Relaxed structures from a DFT study of these cases:
- a 2-atom Au cluster on bare wurtzite ZnO(10-10)
- a single Au adatom on bare wurtzite ZnO(10-10)
- a 3-atom Au cluster on bare wurtzite ZnO(10-10)
- a 4-atom Au cluster on bare wurtzite ZnO(10-10)
- a 5-atom Au cluster on bare wurtzite ZnO(10-10)
- a 6-atom Au cluster on bare wurtzite ZnO(10-10)

They can include metastable forms and reference structures, such as a clean host or a free molecule. Learned potentials proposed many of the starting structures, and made any amorphous part.

A slab (Au5O64Zn64, net moment 1 μB), relaxed in PBEsol with the first 64 atoms held:
133
Lattice="12.9027 0 0 0 10.3924 0 0 0 27.8" pbc="T T F"
O 1.607 1.972 2
O 4.833 1.972 2
O 8.059 1.972 2
O 11.284 1.972 2
O 1.607 7.168 2
O 4.833 7.168 2
O 8.059 7.168 2
O 11.284 7.168 2
Zn 1.607 0.163 2.344
Zn 4.833 0.163 2.344
Zn 8.059 0.163 2.344
Zn 11.284 0.163 2.344
Zn 1.607 5.359 2.344
Zn 4.833 5.359 2.344
Zn 8.059 5.359 2.344
Zn 11.284 5.359 2.344
Zn 3.22 2.578 2.815
Zn 6.446 2.578 2.815
Zn 9.671 2.578 2.815
Zn 12.897 2.578 2.815
Zn 3.22 7.774 2.815
Zn 6.446 7.774 2.815
Zn 9.671 7.774 2.815
Zn 12.897 7.774 2.815
O 3.22 4.541 2.964
O 6.446 4.541 2.964
O 9.671 4.541 2.964
O 12.897 4.541 2.964
O 3.22 9.737 2.964
O 6.446 9.737 2.964
O 9.671 9.737 2.964
O 12.897 9.737 2.964
O 3.22 1.941 4.765
O 6.446 1.941 4.765
O 9.671 1.941 4.765
O 12.897 1.941 4.765
O 3.22 7.137 4.765
O 6.446 7.137 4.765
O 9.671 7.137 4.765
O 12.897 7.137 4.765
Zn 3.22 5.179 4.878
Zn 6.446 5.179 4.878
Zn 9.671 5.179 4.878
Zn 12.897 5.179 4.878
Zn 3.22 10.376 4.878
Zn 6.446 10.376 4.878
Zn 9.671 10.376 4.878
Zn 12.897 10.376 4.878
Zn 1.607 2.556 5.675
Zn 4.833 2.556 5.675
Zn 8.059 2.556 5.675
Zn 11.284 2.556 5.675
Zn 1.607 7.752 5.675
Zn 4.833 7.752 5.675
Zn 8.059 7.752 5.675
Zn 11.284 7.752 5.675
O 1.607 4.53 5.758
O 4.833 4.53 5.758
O 8.059 4.53 5.758
O 11.284 4.53 5.758
O 1.607 9.726 5.758
O 4.833 9.726 5.758
O 8.059 9.726 5.758
O 11.284 9.726 5.758
O 11.278 7.125 7.546
O 4.83 1.936 7.573
O 8.073 1.941 7.57
O 11.284 1.934 7.558
O 1.591 1.952 7.575
Zn 1.594 5.157 7.647
Zn 4.841 5.156 7.647
Zn 11.275 5.158 7.636
O 1.601 7.133 7.569
O 4.839 7.136 7.572
O 8.079 7.131 7.573
Zn 1.62 10.374 7.619
Zn 4.845 10.352 7.639
Zn 8.046 10.357 7.635
Zn 11.271 10.357 7.626
Zn 8.069 5.155 7.651
Zn 3.212 2.594 8.45
Zn 6.457 2.574 8.458
Zn 9.697 2.584 8.493
Zn 12.864 2.591 8.491
Zn 3.216 7.766 8.453
Zn 6.466 7.773 8.456
Zn 9.703 7.752 8.512
Zn 12.867 7.755 8.469
O 0.006 9.724 8.505
O 9.662 9.72 8.522
O 6.451 4.536 8.565
O 9.682 4.547 8.585
O 3.218 4.551 8.56
O 12.88 4.552 8.577
O 3.217 9.736 8.558
O 6.442 9.737 8.576
O 12.84 7.134 10.348
O 3.209 1.946 10.381
O 6.446 1.925 10.381
O 9.677 1.932 10.368
O 12.889 1.931 10.371
O 3.233 7.142 10.385
O 6.463 7.126 10.375
O 9.74 7.114 10.4
Zn 3.317 10.39 10.447
Zn 9.584 10.367 10.418
Zn 12.885 10.376 10.358
Zn 9.69 5.139 10.527
Zn 12.851 5.147 10.508
Zn 3.219 5.163 10.512
Zn 6.461 5.162 10.521
Zn 6.458 10.352 10.539
Zn 1.577 2.772 10.99
Zn 4.84 2.774 10.97
Zn 8.075 2.752 10.989
Zn 1.566 7.806 11.004
Zn 8.113 7.905 10.988
Zn 4.861 7.95 10.989
O 1.652 9.709 11.235
O 11.253 9.73 11.168
O 1.589 4.587 11.329
O 4.833 4.577 11.339
O 11.273 4.35 11.41
O 8.068 4.56 11.356
O 8.059 9.717 11.352
O 4.838 9.756 11.377
Zn 11.269 2.423 11.467
Zn 11.293 7.832 11.46
Au 11.454 5.846 12.95
Au 11.384 0.499 13.11
Au 1.037 9.839 13.206
Au 11.956 8.089 14.033
Au 12.675 10.287 15.401

A slab (Au5O64Zn64, net moment 1 μB), relaxed in rev-vdW-DF2 with the first 64 atoms held:
133
Lattice="12.9027 0 0 0 10.3924 0 0 0 27.8" pbc="T T F"
O 1.607 1.972 2
O 4.833 1.972 2
O 8.059 1.972 2
O 11.284 1.972 2
O 1.607 7.168 2
O 4.833 7.168 2
O 8.059 7.168 2
O 11.284 7.168 2
Zn 1.607 0.163 2.344
Zn 4.833 0.163 2.344
Zn 8.059 0.163 2.344
Zn 11.284 0.163 2.344
Zn 1.607 5.359 2.344
Zn 4.833 5.359 2.344
Zn 8.059 5.359 2.344
Zn 11.284 5.359 2.344
Zn 3.22 2.578 2.815
Zn 6.446 2.578 2.815
Zn 9.671 2.578 2.815
Zn 12.897 2.578 2.815
Zn 3.22 7.774 2.815
Zn 6.446 7.774 2.815
Zn 9.671 7.774 2.815
Zn 12.897 7.774 2.815
O 3.22 4.541 2.964
O 6.446 4.541 2.964
O 9.671 4.541 2.964
O 12.897 4.541 2.964
O 3.22 9.737 2.964
O 6.446 9.737 2.964
O 9.671 9.737 2.964
O 12.897 9.737 2.964
O 3.22 1.941 4.765
O 6.446 1.941 4.765
O 9.671 1.941 4.765
O 12.897 1.941 4.765
O 3.22 7.137 4.765
O 6.446 7.137 4.765
O 9.671 7.137 4.765
O 12.897 7.137 4.765
Zn 3.22 5.179 4.878
Zn 6.446 5.179 4.878
Zn 9.671 5.179 4.878
Zn 12.897 5.179 4.878
Zn 3.22 10.376 4.878
Zn 6.446 10.376 4.878
Zn 9.671 10.376 4.878
Zn 12.897 10.376 4.878
Zn 1.607 2.556 5.675
Zn 4.833 2.556 5.675
Zn 8.059 2.556 5.675
Zn 11.284 2.556 5.675
Zn 1.607 7.752 5.675
Zn 4.833 7.752 5.675
Zn 8.059 7.752 5.675
Zn 11.284 7.752 5.675
O 1.607 4.53 5.758
O 4.833 4.53 5.758
O 8.059 4.53 5.758
O 11.284 4.53 5.758
O 1.607 9.726 5.758
O 4.833 9.726 5.758
O 8.059 9.726 5.758
O 11.284 9.726 5.758
O 4.829 1.938 7.596
O 8.069 1.942 7.591
O 11.283 1.936 7.579
O 1.594 1.953 7.596
O 1.602 7.136 7.592
O 4.84 7.138 7.594
O 8.077 7.135 7.597
O 11.277 7.127 7.569
Zn 11.268 10.348 7.648
Zn 1.622 10.364 7.643
Zn 1.601 5.149 7.669
Zn 4.841 5.147 7.672
Zn 8.062 5.149 7.673
Zn 11.274 5.149 7.657
Zn 4.847 10.344 7.664
Zn 8.045 10.347 7.661
Zn 3.211 2.582 8.514
Zn 6.456 2.562 8.521
Zn 9.693 2.57 8.546
Zn 12.866 2.576 8.545
Zn 12.868 7.741 8.528
Zn 3.217 7.754 8.512
Zn 6.465 7.763 8.52
O 6.449 4.537 8.628
O 9.678 4.547 8.632
O 3.219 4.553 8.622
O 12.884 4.55 8.621
Zn 9.702 7.741 8.57
O 0.005 9.723 8.555
O 3.219 9.737 8.617
O 6.442 9.74 8.64
O 9.662 9.721 8.583
O 9.677 1.929 10.437
O 12.884 1.93 10.444
O 12.835 7.136 10.429
Zn 12.879 10.363 10.422
O 3.204 1.946 10.462
O 6.448 1.926 10.462
O 3.232 7.141 10.462
O 6.463 7.129 10.456
O 9.744 7.119 10.479
Zn 3.31 10.377 10.524
Zn 9.596 10.351 10.5
Zn 3.218 5.149 10.593
Zn 9.684 5.133 10.584
Zn 12.855 5.138 10.562
Zn 6.458 5.151 10.602
Zn 6.462 10.341 10.625
Zn 1.569 2.748 11.144
Zn 4.838 2.747 11.126
Zn 8.082 2.732 11.139
Zn 1.564 7.788 11.137
Zn 4.858 7.93 11.142
Zn 8.114 7.884 11.14
O 1.638 9.707 11.344
O 11.264 9.733 11.298
O 1.583 4.586 11.443
O 11.273 4.366 11.489
O 4.832 4.571 11.46
O 8.071 4.561 11.471
O 8.067 9.717 11.474
O 4.833 9.757 11.494
Zn 11.265 2.433 11.568
Zn 11.294 7.823 11.585
Au 11.457 5.83 13.1
Au 11.35 0.552 13.275
Au 1.07 9.913 13.346
Au 11.974 8.096 14.191
Au 12.719 10.331 15.579

A slab (Au6O64Zn64), relaxed in r2SCAN+rVV10 with the first 64 atoms held:
134
Lattice="12.9027 0 0 0 10.3924 0 0 0 27.8" pbc="T T F"
O 1.607 1.972 2
O 4.833 1.972 2
O 8.059 1.972 2
O 11.284 1.972 2
O 1.607 7.168 2
O 4.833 7.168 2
O 8.059 7.168 2
O 11.284 7.168 2
Zn 1.607 0.163 2.344
Zn 4.833 0.163 2.344
Zn 8.059 0.163 2.344
Zn 11.284 0.163 2.344
Zn 1.607 5.359 2.344
Zn 4.833 5.359 2.344
Zn 8.059 5.359 2.344
Zn 11.284 5.359 2.344
Zn 3.22 2.578 2.815
Zn 6.446 2.578 2.815
Zn 9.671 2.578 2.815
Zn 12.897 2.578 2.815
Zn 3.22 7.774 2.815
Zn 6.446 7.774 2.815
Zn 9.671 7.774 2.815
Zn 12.897 7.774 2.815
O 3.22 4.541 2.964
O 6.446 4.541 2.964
O 9.671 4.541 2.964
O 12.897 4.541 2.964
O 3.22 9.737 2.964
O 6.446 9.737 2.964
O 9.671 9.737 2.964
O 12.897 9.737 2.964
O 3.22 1.941 4.765
O 6.446 1.941 4.765
O 9.671 1.941 4.765
O 12.897 1.941 4.765
O 3.22 7.137 4.765
O 6.446 7.137 4.765
O 9.671 7.137 4.765
O 12.897 7.137 4.765
Zn 3.22 5.179 4.878
Zn 6.446 5.179 4.878
Zn 9.671 5.179 4.878
Zn 12.897 5.179 4.878
Zn 3.22 10.376 4.878
Zn 6.446 10.376 4.878
Zn 9.671 10.376 4.878
Zn 12.897 10.376 4.878
Zn 1.607 2.556 5.675
Zn 4.833 2.556 5.675
Zn 8.059 2.556 5.675
Zn 11.284 2.556 5.675
Zn 1.607 7.752 5.675
Zn 4.833 7.752 5.675
Zn 8.059 7.752 5.675
Zn 11.284 7.752 5.675
O 1.607 4.53 5.758
O 4.833 4.53 5.758
O 8.059 4.53 5.758
O 11.284 4.53 5.758
O 1.607 9.726 5.758
O 4.833 9.726 5.758
O 8.059 9.726 5.758
O 11.284 9.726 5.758
O 8.071 1.928 7.539
O 4.803 7.125 7.539
O 8.065 7.124 7.543
O 4.815 1.941 7.56
O 11.293 1.943 7.56
O 1.615 1.95 7.595
Zn 4.813 5.162 7.627
Zn 8.058 5.159 7.628
Zn 11.299 5.163 7.638
O 1.621 7.137 7.586
O 11.282 7.14 7.579
Zn 1.592 10.364 7.639
Zn 4.796 10.366 7.62
Zn 8.081 10.357 7.617
Zn 11.3 10.368 7.622
Zn 1.625 5.154 7.653
Zn 6.456 2.563 8.437
Zn 9.665 2.608 8.447
Zn 6.433 7.768 8.407
Zn 3.242 2.577 8.513
Zn 12.883 2.586 8.486
O 6.43 4.519 8.499
O 9.676 4.567 8.536
Zn 9.645 7.729 8.494
Zn 3.247 7.765 8.51
Zn 12.901 7.77 8.458
O 6.436 9.727 8.452
O 9.699 9.695 8.506
O 3.235 4.544 8.603
O 0.004 4.551 8.568
O 3.2 9.734 8.557
O 12.884 9.738 8.588
O 6.408 7.071 10.219
O 6.487 1.926 10.287
O 9.661 1.938 10.28
Zn 6.481 10.336 10.324
O 12.875 1.948 10.402
O 3.261 1.952 10.441
Zn 6.481 5.094 10.388
O 3.281 7.126 10.423
O 9.61 7.102 10.422
O 12.885 7.144 10.395
Zn 9.626 10.371 10.36
Zn 3.26 5.145 10.535
Zn 9.646 5.104 10.488
Zn 12.9 5.149 10.512
Zn 0.004 10.377 10.499
Zn 3.159 10.368 10.468
Zn 1.609 2.745 11.006
Zn 11.235 7.848 11.02
Zn 1.641 7.907 10.995
O 8.069 9.651 11.15
Zn 11.235 2.679 11.206
Zn 7.933 7.785 11.182
O 4.807 9.748 11.235
Zn 4.941 2.503 11.291
Zn 8.07 2.586 11.278
O 8.039 4.477 11.289
O 1.624 4.566 11.332
O 11.279 4.569 11.336
Zn 4.914 7.834 11.293
O 1.583 9.727 11.338
O 4.863 4.417 11.43
O 11.264 9.704 11.391
Au 5.853 0.462 12.918
Au 10.625 0.709 12.873
Au 5.532 5.902 12.856
Au 6.489 8.195 13.458
Au 8.033 1.541 13.628
Au 10.138 3.14 13.583

A slab (Au6O64Zn64), relaxed in r2SCAN+rVV10 with the first 64 atoms held:
134
Lattice="12.9027 0 0 0 10.3924 0 0 0 27.8" pbc="T T F"
O 1.607 1.972 2
O 4.833 1.972 2
O 8.059 1.972 2
O 11.284 1.972 2
O 1.607 7.168 2
O 4.833 7.168 2
O 8.059 7.168 2
O 11.284 7.168 2
Zn 1.607 0.163 2.344
Zn 4.833 0.163 2.344
Zn 8.059 0.163 2.344
Zn 11.284 0.163 2.344
Zn 1.607 5.359 2.344
Zn 4.833 5.359 2.344
Zn 8.059 5.359 2.344
Zn 11.284 5.359 2.344
Zn 3.22 2.578 2.815
Zn 6.446 2.578 2.815
Zn 9.671 2.578 2.815
Zn 12.897 2.578 2.815
Zn 3.22 7.774 2.815
Zn 6.446 7.774 2.815
Zn 9.671 7.774 2.815
Zn 12.897 7.774 2.815
O 3.22 4.541 2.964
O 6.446 4.541 2.964
O 9.671 4.541 2.964
O 12.897 4.541 2.964
O 3.22 9.737 2.964
O 6.446 9.737 2.964
O 9.671 9.737 2.964
O 12.897 9.737 2.964
O 3.22 1.941 4.765
O 6.446 1.941 4.765
O 9.671 1.941 4.765
O 12.897 1.941 4.765
O 3.22 7.137 4.765
O 6.446 7.137 4.765
O 9.671 7.137 4.765
O 12.897 7.137 4.765
Zn 3.22 5.179 4.878
Zn 6.446 5.179 4.878
Zn 9.671 5.179 4.878
Zn 12.897 5.179 4.878
Zn 3.22 10.376 4.878
Zn 6.446 10.376 4.878
Zn 9.671 10.376 4.878
Zn 12.897 10.376 4.878
Zn 1.607 2.556 5.675
Zn 4.833 2.556 5.675
Zn 8.059 2.556 5.675
Zn 11.284 2.556 5.675
Zn 1.607 7.752 5.675
Zn 4.833 7.752 5.675
Zn 8.059 7.752 5.675
Zn 11.284 7.752 5.675
O 1.607 4.53 5.758
O 4.833 4.53 5.758
O 8.059 4.53 5.758
O 11.284 4.53 5.758
O 1.607 9.726 5.758
O 4.833 9.726 5.758
O 8.059 9.726 5.758
O 11.284 9.726 5.758
O 1.629 7.122 7.548
O 8.038 7.122 7.548
O 11.284 7.104 7.523
O 4.833 1.949 7.586
O 11.284 1.923 7.561
O 1.614 1.957 7.573
O 8.051 1.957 7.573
Zn 11.284 5.143 7.64
Zn 1.608 5.157 7.641
Zn 8.057 5.158 7.641
O 4.833 7.137 7.579
Zn 11.284 10.338 7.636
Zn 1.66 10.378 7.61
Zn 4.832 10.357 7.644
Zn 8.005 10.378 7.61
Zn 4.833 5.161 7.656
Zn 9.681 7.782 8.409
Zn 12.888 7.782 8.407
O 0.047 9.736 8.438
O 9.619 9.736 8.439
Zn 9.692 2.544 8.486
Zn 12.876 2.544 8.486
Zn 3.213 2.587 8.474
Zn 6.452 2.587 8.474
O 0.004 4.501 8.543
O 9.662 4.501 8.544
Zn 3.208 7.782 8.468
Zn 6.459 7.782 8.469
O 3.214 4.549 8.605
O 6.452 4.55 8.605
O 3.232 9.749 8.586
O 6.433 9.749 8.585
O 9.686 7.04 10.218
O 12.886 7.041 10.215
O 0.016 1.924 10.391
O 9.65 1.924 10.39
O 3.19 1.962 10.413
O 6.474 1.964 10.414
Zn 12.808 5.088 10.449
O 6.453 7.15 10.384
O 3.214 7.151 10.384
Zn 0.041 10.343 10.354
Zn 9.625 10.342 10.355
Zn 9.759 5.087 10.451
Zn 3.226 5.193 10.527
Zn 6.44 5.192 10.527
Zn 3.216 10.367 10.522
Zn 6.448 10.368 10.52
O 11.285 9.58 10.793
Zn 4.832 2.747 11
Zn 4.835 7.968 10.994
Zn 1.574 2.76 11.068
Zn 8.092 2.759 11.068
Zn 11.286 7.741 11.12
Zn 1.541 7.807 11.113
Zn 8.127 7.808 11.115
O 11.284 4.324 11.319
O 1.59 9.719 11.316
O 8.073 9.719 11.31
O 4.832 9.783 11.348
Zn 11.284 2.422 11.401
O 4.832 4.561 11.35
O 1.588 4.603 11.461
O 8.076 4.603 11.463
Au 0.749 6.129 12.966
Au 8.912 6.131 12.969
Au 0.295 8.834 13.192
Au 9.367 8.835 13.199
Au 11.282 0.459 13.263
Au 11.283 7.134 13.68

A slab (Au6O64Zn64), relaxed in r2SCAN+rVV10 with the first 64 atoms held:
134
Lattice="12.9027 0 0 0 10.3924 0 0 0 27.8" pbc="T T F"
O 1.607 1.972 2
O 4.833 1.972 2
O 8.059 1.972 2
O 11.284 1.972 2
O 1.607 7.168 2
O 4.833 7.168 2
O 8.059 7.168 2
O 11.284 7.168 2
Zn 1.607 0.163 2.344
Zn 4.833 0.163 2.344
Zn 8.059 0.163 2.344
Zn 11.284 0.163 2.344
Zn 1.607 5.359 2.344
Zn 4.833 5.359 2.344
Zn 8.059 5.359 2.344
Zn 11.284 5.359 2.344
Zn 3.22 2.578 2.815
Zn 6.446 2.578 2.815
Zn 9.671 2.578 2.815
Zn 12.897 2.578 2.815
Zn 3.22 7.774 2.815
Zn 6.446 7.774 2.815
Zn 9.671 7.774 2.815
Zn 12.897 7.774 2.815
O 3.22 4.541 2.964
O 6.446 4.541 2.964
O 9.671 4.541 2.964
O 12.897 4.541 2.964
O 3.22 9.737 2.964
O 6.446 9.737 2.964
O 9.671 9.737 2.964
O 12.897 9.737 2.964
O 3.22 1.941 4.765
O 6.446 1.941 4.765
O 9.671 1.941 4.765
O 12.897 1.941 4.765
O 3.22 7.137 4.765
O 6.446 7.137 4.765
O 9.671 7.137 4.765
O 12.897 7.137 4.765
Zn 3.22 5.179 4.878
Zn 6.446 5.179 4.878
Zn 9.671 5.179 4.878
Zn 12.897 5.179 4.878
Zn 3.22 10.376 4.878
Zn 6.446 10.376 4.878
Zn 9.671 10.376 4.878
Zn 12.897 10.376 4.878
Zn 1.607 2.556 5.675
Zn 4.833 2.556 5.675
Zn 8.059 2.556 5.675
Zn 11.284 2.556 5.675
Zn 1.607 7.752 5.675
Zn 4.833 7.752 5.675
Zn 8.059 7.752 5.675
Zn 11.284 7.752 5.675
O 1.607 4.53 5.758
O 4.833 4.53 5.758
O 8.059 4.53 5.758
O 11.284 4.53 5.758
O 1.607 9.726 5.758
O 4.833 9.726 5.758
O 8.059 9.726 5.758
O 11.284 9.726 5.758
O 1.607 7.115 7.531
O 1.607 1.934 7.561
O 4.85 1.941 7.561
O 8.058 1.935 7.572
O 11.267 1.941 7.561
Zn 1.607 5.155 7.635
Zn 4.84 5.165 7.635
Zn 8.058 5.166 7.648
Zn 11.277 5.165 7.635
O 4.847 7.128 7.553
O 8.059 7.139 7.587
O 11.272 7.128 7.553
Zn 1.607 10.348 7.635
Zn 8.058 10.343 7.646
Zn 4.868 10.357 7.624
Zn 11.25 10.357 7.624
Zn 3.225 2.551 8.444
Zn 12.892 2.551 8.444
Zn 0.003 7.79 8.43
Zn 3.212 7.791 8.428
Zn 6.449 2.578 8.461
Zn 9.668 2.578 8.461
O 3.231 4.51 8.536
O 12.886 4.511 8.538
Zn 6.428 7.772 8.491
Zn 9.69 7.772 8.491
O 3.247 9.748 8.482
O 12.87 9.747 8.483
O 6.442 4.542 8.588
O 9.675 4.541 8.587
O 6.453 9.737 8.573
O 9.664 9.737 8.571
O 0.018 7.119 10.259
O 3.2 7.119 10.256
O 3.248 1.905 10.357
O 6.436 1.929 10.385
O 9.68 1.93 10.385
O 12.869 1.904 10.357
Zn 0.043 5.172 10.424
Zn 3.171 5.172 10.421
O 6.418 7.144 10.407
O 9.7 7.143 10.406
Zn 3.259 10.306 10.421
Zn 12.858 10.305 10.422
Zn 6.461 5.188 10.509
Zn 9.654 5.188 10.508
Zn 6.44 10.332 10.518
Zn 9.675 10.332 10.516
Zn 1.607 2.616 11.03
Zn 4.824 2.714 11.026
Zn 8.058 2.732 10.992
Zn 11.293 2.712 11.025
Zn 8.059 7.938 11.002
O 1.608 9.694 11.061
Zn 1.61 7.821 11.199
Zn 4.766 7.831 11.224
Zn 11.352 7.83 11.225
O 1.607 4.454 11.275
O 8.058 4.546 11.341
O 4.831 9.728 11.338
O 11.284 9.727 11.333
O 8.058 9.755 11.34
O 4.824 4.549 11.395
O 11.289 4.548 11.395
Au 4.05 5.997 12.965
Au 12.05 5.996 12.968
Au 3.517 8.598 13.44
Au 12.582 8.596 13.448
Au 1.599 6.835 13.642
Au 1.598 0.007 13.89

A slab (Au6O64Zn64), relaxed in r2SCAN+rVV10 with the first 64 atoms held:
134
Lattice="12.9027 0 0 0 10.3924 0 0 0 27.8" pbc="T T F"
O 1.607 1.972 2
O 4.833 1.972 2
O 8.059 1.972 2
O 11.284 1.972 2
O 1.607 7.168 2
O 4.833 7.168 2
O 8.059 7.168 2
O 11.284 7.168 2
Zn 1.607 0.163 2.344
Zn 4.833 0.163 2.344
Zn 8.059 0.163 2.344
Zn 11.284 0.163 2.344
Zn 1.607 5.359 2.344
Zn 4.833 5.359 2.344
Zn 8.059 5.359 2.344
Zn 11.284 5.359 2.344
Zn 3.22 2.578 2.815
Zn 6.446 2.578 2.815
Zn 9.671 2.578 2.815
Zn 12.897 2.578 2.815
Zn 3.22 7.774 2.815
Zn 6.446 7.774 2.815
Zn 9.671 7.774 2.815
Zn 12.897 7.774 2.815
O 3.22 4.541 2.964
O 6.446 4.541 2.964
O 9.671 4.541 2.964
O 12.897 4.541 2.964
O 3.22 9.737 2.964
O 6.446 9.737 2.964
O 9.671 9.737 2.964
O 12.897 9.737 2.964
O 3.22 1.941 4.765
O 6.446 1.941 4.765
O 9.671 1.941 4.765
O 12.897 1.941 4.765
O 3.22 7.137 4.765
O 6.446 7.137 4.765
O 9.671 7.137 4.765
O 12.897 7.137 4.765
Zn 3.22 5.179 4.878
Zn 6.446 5.179 4.878
Zn 9.671 5.179 4.878
Zn 12.897 5.179 4.878
Zn 3.22 10.376 4.878
Zn 6.446 10.376 4.878
Zn 9.671 10.376 4.878
Zn 12.897 10.376 4.878
Zn 1.607 2.556 5.675
Zn 4.833 2.556 5.675
Zn 8.059 2.556 5.675
Zn 11.284 2.556 5.675
Zn 1.607 7.752 5.675
Zn 4.833 7.752 5.675
Zn 8.059 7.752 5.675
Zn 11.284 7.752 5.675
O 1.607 4.53 5.758
O 4.833 4.53 5.758
O 8.059 4.53 5.758
O 11.284 4.53 5.758
O 1.607 9.726 5.758
O 4.833 9.726 5.758
O 8.059 9.726 5.758
O 11.284 9.726 5.758
O 1.607 1.93 7.544
O 4.835 1.935 7.559
O 8.059 1.946 7.591
O 11.284 1.935 7.559
Zn 8.058 5.145 7.64
Zn 1.607 5.153 7.631
Zn 4.854 5.153 7.631
Zn 11.264 5.152 7.631
O 1.607 7.135 7.561
O 4.847 7.133 7.558
O 8.058 7.129 7.56
O 11.27 7.133 7.559
Zn 1.607 10.365 7.63
Zn 4.84 10.367 7.63
Zn 8.058 10.369 7.641
Zn 11.276 10.366 7.63
Zn 3.228 7.752 8.432
Zn 6.452 7.773 8.448
Zn 9.664 7.773 8.447
Zn 12.889 7.753 8.432
Zn 0.003 2.593 8.464
Zn 3.212 2.595 8.461
Zn 6.423 2.574 8.502
Zn 9.697 2.573 8.504
O 6.452 4.536 8.548
O 9.665 4.535 8.546
O 3.231 4.554 8.503
O 12.886 4.553 8.502
O 3.226 9.714 8.542
O 12.891 9.715 8.542
O 6.442 9.737 8.575
O 9.674 9.737 8.573
O 0.025 1.948 10.309
O 3.192 1.948 10.304
O 3.245 7.105 10.348
O 12.874 7.101 10.345
Zn 3.226 0 10.407
Zn 12.888 0 10.408
O 6.401 1.954 10.414
O 9.721 1.955 10.417
Zn 3.245 5.099 10.449
Zn 12.873 5.095 10.447
O 6.459 7.109 10.36
O 9.653 7.107 10.357
Zn 6.471 0.003 10.489
Zn 9.645 0.003 10.487
Zn 6.447 5.116 10.495
Zn 9.667 5.114 10.493
Zn 8.061 2.72 11.004
Zn 1.607 7.801 10.98
Zn 4.849 7.862 11.005
Zn 8.058 7.938 10.984
Zn 11.268 7.851 11.001
O 1.608 4.561 11.206
Zn 1.61 2.685 11.258
Zn 4.755 2.681 11.299
Zn 11.367 2.683 11.312
O 4.837 4.549 11.307
O 8.057 4.541 11.326
O 11.278 4.55 11.303
O 1.606 9.653 11.258
O 8.058 9.749 11.339
O 11.27 9.69 11.347
O 4.844 9.7 11.354
Au 1.592 0.722 13.034
Au 4.328 0.797 12.971
Au 11.76 0.783 12.972
Au 0.124 2.885 13.815
Au 3.047 2.894 13.804
Au 1.581 4.938 14.464

A slab (Au6O64Zn64), relaxed in r2SCAN+rVV10 with the first 64 atoms held:
134
Lattice="12.9027 0 0 0 10.3924 0 0 0 27.8" pbc="T T F"
O 1.607 1.972 2
O 4.833 1.972 2
O 8.059 1.972 2
O 11.284 1.972 2
O 1.607 7.168 2
O 4.833 7.168 2
O 8.059 7.168 2
O 11.284 7.168 2
Zn 1.607 0.163 2.344
Zn 4.833 0.163 2.344
Zn 8.059 0.163 2.344
Zn 11.284 0.163 2.344
Zn 1.607 5.359 2.344
Zn 4.833 5.359 2.344
Zn 8.059 5.359 2.344
Zn 11.284 5.359 2.344
Zn 3.22 2.578 2.815
Zn 6.446 2.578 2.815
Zn 9.671 2.578 2.815
Zn 12.897 2.578 2.815
Zn 3.22 7.774 2.815
Zn 6.446 7.774 2.815
Zn 9.671 7.774 2.815
Zn 12.897 7.774 2.815
O 3.22 4.541 2.964
O 6.446 4.541 2.964
O 9.671 4.541 2.964
O 12.897 4.541 2.964
O 3.22 9.737 2.964
O 6.446 9.737 2.964
O 9.671 9.737 2.964
O 12.897 9.737 2.964
O 3.22 1.941 4.765
O 6.446 1.941 4.765
O 9.671 1.941 4.765
O 12.897 1.941 4.765
O 3.22 7.137 4.765
O 6.446 7.137 4.765
O 9.671 7.137 4.765
O 12.897 7.137 4.765
Zn 3.22 5.179 4.878
Zn 6.446 5.179 4.878
Zn 9.671 5.179 4.878
Zn 12.897 5.179 4.878
Zn 3.22 10.376 4.878
Zn 6.446 10.376 4.878
Zn 9.671 10.376 4.878
Zn 12.897 10.376 4.878
Zn 1.607 2.556 5.675
Zn 4.833 2.556 5.675
Zn 8.059 2.556 5.675
Zn 11.284 2.556 5.675
Zn 1.607 7.752 5.675
Zn 4.833 7.752 5.675
Zn 8.059 7.752 5.675
Zn 11.284 7.752 5.675
O 1.607 4.53 5.758
O 4.833 4.53 5.758
O 8.059 4.53 5.758
O 11.284 4.53 5.758
O 1.607 9.726 5.758
O 4.833 9.726 5.758
O 8.059 9.726 5.758
O 11.284 9.726 5.758
O 1.608 1.933 7.544
O 4.833 1.94 7.563
O 11.283 1.939 7.563
O 8.059 1.952 7.599
Zn 8.059 5.137 7.646
Zn 1.607 5.17 7.611
Zn 4.864 5.155 7.622
Zn 11.253 5.155 7.622
O 1.608 7.145 7.56
O 4.842 7.134 7.562
O 8.059 7.123 7.559
O 11.275 7.134 7.562
Zn 1.607 10.367 7.632
Zn 4.845 10.37 7.632
Zn 8.059 10.374 7.643
Zn 11.271 10.369 7.631
Zn 3.227 7.78 8.43
Zn 6.455 7.77 8.449
Zn 9.662 7.769 8.45
Zn 12.891 7.779 8.43
Zn 0.004 2.576 8.474
Zn 3.211 2.575 8.478
Zn 6.418 2.569 8.522
Zn 9.699 2.569 8.522
O 3.226 4.542 8.472
O 12.892 4.543 8.473
O 3.23 9.736 8.546
O 12.887 9.734 8.545
O 6.449 4.534 8.554
O 9.669 4.534 8.555
O 6.445 9.733 8.571
O 9.672 9.733 8.571
O 0.041 1.984 10.333
O 3.173 1.985 10.339
O -0.001 7.093 10.335
O 3.216 7.093 10.334
Zn 0.023 0.019 10.431
Zn 3.191 0.02 10.434
O 6.382 1.957 10.433
O 9.735 1.956 10.433
Zn 3.315 5.109 10.354
Zn 12.802 5.109 10.356
O 6.463 7.087 10.355
O 9.655 7.088 10.357
Zn 6.466 0.004 10.489
Zn 9.649 0.003 10.489
Zn 6.45 5.091 10.51
Zn 9.668 5.091 10.511
Zn 8.059 2.69 11.014
Zn 4.837 7.817 10.986
Zn 11.281 7.819 10.986
Zn 1.608 7.897 10.975
Zn 8.059 7.931 10.976
O 1.607 4.574 11.109
Zn 1.605 2.579 11.345
O 4.825 4.541 11.319
O 8.059 4.515 11.337
O 11.292 4.538 11.319
O 1.606 9.715 11.272
O 4.845 9.654 11.315
O 8.057 9.742 11.324
O 11.271 9.657 11.317
Zn 4.747 2.662 11.416
Zn 11.372 2.66 11.412
Au 4.303 0.671 12.895
Au 11.833 0.671 12.891
Au 1.621 4.885 13.148
Au 0.21 2.611 13.859
Au 3.05 2.622 13.874
Au 1.624 4.237 15.606
